Relaxed structures: P63/mmc Re(10-10) on Pa-3 PtAs2(100)

6 cells of Re(10-10) on 2 of PtAs2(100), with [0001] along [011]; the film is strained by +2.7% and −4.7% in the plane and +1.1% along its normal. The learned potential PET-MAD placed the film on the substrate, for up to three pairs of terminations. DFT then relaxed up to 6 Å on each side of the interface, with the rest of the substrate held and the rest of the film rigid, and the same atoms of each slab alone.

The interface (As64Pt32Re60), relaxed in r2SCAN+rVV10:
156
Lattice="5.9958 5.9958 0 -5.9958 5.9958 0 0 0 48" pbc="T T F"
As -0.77 0.824 6.831
As -2.232 3.82 6.829
As 3.763 3.82 6.829
As -0.77 6.82 6.831
Pt -0.061 3.022 7.609
Pt -2.938 6.016 7.611
Pt 3.057 6.016 7.611
Pt -0.061 9.018 7.609
As 2.292 2.333 8.067
As -5.292 5.333 8.066
As 0.703 5.333 8.066
As 2.292 8.329 8.067
As -0.705 2.29 9.821
As -2.296 5.289 9.826
As 3.699 5.289 9.826
As -0.705 8.286 9.821
Pt 2.99 2.991 10.472
Pt -5.99 5.99 10.472
Pt 0.006 5.99 10.472
Pt 2.99 8.987 10.472
As 0.707 3.704 11.16
As -3.709 6.702 11.162
As 2.287 6.702 11.162
As 0.707 9.699 11.16
As -0.697 0.697 12.772
As -2.301 3.695 12.772
As 3.695 3.695 12.772
As -0.697 6.693 12.772
Pt 0 2.998 13.469
Pt -2.998 5.996 13.469
Pt 2.998 5.996 13.469
Pt 0 8.994 13.469
As 2.301 2.301 14.166
As -5.299 5.299 14.166
As 0.697 5.299 14.166
As 2.301 8.296 14.166
As -0.697 2.301 15.77
As -2.301 5.299 15.77
As 3.695 5.299 15.77
As -0.697 8.296 15.77
Pt 0 0 16.467
Pt -2.998 2.998 16.467
Pt 2.998 2.998 16.467
Pt 0 5.996 16.467
As 0.697 3.695 17.164
As -3.695 6.693 17.164
As 2.301 6.693 17.164
As 0.697 9.691 17.164
As -0.697 0.697 18.767
As -2.301 3.695 18.767
As 3.695 3.695 18.767
As -0.697 6.693 18.767
Pt 0 2.998 19.465
Pt -2.998 5.996 19.465
Pt 2.998 5.996 19.465
Pt 0 8.994 19.465
As 2.301 2.301 20.162
As -5.299 5.299 20.162
As 0.697 5.299 20.162
As 2.301 8.296 20.162
As -0.697 2.301 21.765
As -2.301 5.299 21.765
As 3.695 5.299 21.765
As -0.697 8.296 21.765
Pt 0 0 22.462
Pt -2.998 2.998 22.462
Pt 2.998 2.998 22.462
Pt 0 5.996 22.462
As 0.697 3.695 23.16
As -3.695 6.693 23.16
As 2.301 6.693 23.16
As 0.697 9.691 23.16
As -2.294 3.688 24.756
As -0.685 6.685 24.77
As 5.318 6.669 24.768
As -2.296 9.673 24.768
Pt 0.017 2.977 25.43
Pt 3.013 5.979 25.442
Pt -2.985 5.984 25.467
Pt 0.007 8.983 25.467
As 0.717 5.266 26.122
As 2.315 8.28 26.125
As -3.678 8.285 26.164
As 0.709 11.272 26.173
As -0.698 2.237 27.736
As -2.256 5.281 27.786
As 3.722 5.299 27.773
As -0.657 8.324 27.855
Pt -2.917 2.966 28.427
Pt 0.015 5.992 28.432
Pt -0.005 0.035 28.475
Pt 3.031 3.047 28.484
As 0.622 3.655 29.204
As 2.305 6.726 29.167
As -3.535 6.774 29.263
As 0.81 9.762 29.274
Re -1.003 1.808 30.713
Re -3.012 3.794 30.946
Re 2.02 4.765 30.912
Re -0.091 6.784 30.914
Re -2 8.738 30.942
Re -5.06 5.766 31.012
Re 1.426 2.294 31.738
Re -0.551 4.314 31.699
Re 4.486 5.28 31.716
Re -2.535 6.287 31.727
Re 2.497 7.264 31.715
Re 0.454 9.218 31.768
Re -2.018 2.782 33.234
Re 2.997 3.775 33.248
Re -0.032 0.792 33.268
Re -4.021 4.771 33.35
Re 0.995 5.782 33.254
Re -1.021 7.759 33.409
Re 0.487 3.286 34.075
Re -1.511 5.26 34.085
Re 3.474 6.269 34.086
Re -3.529 7.284 34.086
Re 1.493 8.27 34.105
Re -0.536 10.284 34.098
Re -1.015 1.782 35.708
Re -3.008 3.774 35.722
Re 1.978 4.778 35.707
Re -5.007 5.771 35.718
Re -0.022 6.779 35.72
Re -2.008 8.763 35.726
Re 1.486 2.279 36.49
Re -0.512 4.278 36.49
Re 4.484 5.277 36.49
Re -2.511 6.277 36.49
Re 2.485 7.276 36.49
Re 0.487 9.274 36.49
Re -0.014 0.779 38.114
Re -2.013 2.778 38.114
Re 2.984 3.777 38.114
Re -4.011 4.777 38.114
Re 0.985 5.776 38.114
Re -1.014 7.774 38.114
Re 0.486 3.279 38.936
Re -1.513 5.278 38.936
Re 3.484 6.277 38.936
Re -3.511 7.276 38.936
Re 1.485 8.275 38.936
Re -0.513 10.274 38.936
Re -1.016 1.783 40.533
Re -3.014 3.781 40.533
Re 1.982 4.781 40.533
Re -5.013 5.78 40.533
Re -0.016 6.779 40.533
Re -2.015 8.778 40.533
Re 1.486 2.281 41.194
Re -0.513 4.279 41.194
Re 4.484 5.279 41.194
Re -2.512 6.278 41.194
Re 2.485 7.277 41.194
Re 0.486 9.276 41.194

The strained slab of P63/mmc Re(10-10) alone (Re60), relaxed in r2SCAN+rVV10:
60
Lattice="5.9958 5.9958 0 -5.9958 5.9958 0 0 0 24" pbc="T T F"
Re -0.778 1.548 6.966
Re -2.777 3.546 6.966
Re 2.22 4.546 6.966
Re -4.775 5.545 6.966
Re 0.221 6.544 6.966
Re -1.777 8.543 6.966
Re 1.72 2.048 7.59
Re -0.279 4.047 7.59
Re 4.718 5.046 7.59
Re -2.278 6.045 7.59
Re 2.719 7.045 7.59
Re 0.72 9.043 7.59
Re 0.221 0.548 9.236
Re -1.777 2.547 9.236
Re 3.219 3.546 9.236
Re -3.776 4.545 9.236
Re 1.221 5.545 9.236
Re -0.778 7.543 9.236
Re 0.721 3.047 9.99
Re -1.278 5.046 9.99
Re 3.719 6.045 9.99
Re -3.276 7.044 9.99
Re 1.72 8.043 9.99
Re -0.278 10.042 9.99
Re -0.778 1.548 11.638
Re -2.777 3.547 11.638
Re 2.219 4.546 11.638
Re -4.776 5.545 11.638
Re 0.221 6.545 11.638
Re -1.778 8.543 11.638
Re 1.721 2.047 12.387
Re -0.278 4.046 12.387
Re 4.718 5.045 12.387
Re -2.277 6.045 12.387
Re 2.72 7.044 12.387
Re 0.721 9.043 12.387
Re 0.22 0.547 14.012
Re -1.778 2.546 14.012
Re 3.218 3.545 14.012
Re -3.777 4.545 14.012
Re 1.219 5.544 14.012
Re -0.779 7.543 14.012
Re 0.72 3.047 14.834
Re -1.278 5.046 14.834
Re 3.718 6.045 14.834
Re -3.277 7.044 14.834
Re 1.72 8.044 14.834
Re -0.279 10.042 14.834
Re -0.781 1.551 16.431
Re -2.78 3.55 16.431
Re 2.217 4.549 16.431
Re -4.779 5.548 16.431
Re 0.218 6.548 16.431
Re -1.781 8.546 16.431
Re 1.72 2.049 17.091
Re -0.279 4.048 17.091
Re 4.718 5.047 17.091
Re -2.277 6.046 17.091
Re 2.719 7.046 17.091
Re 0.721 9.044 17.091
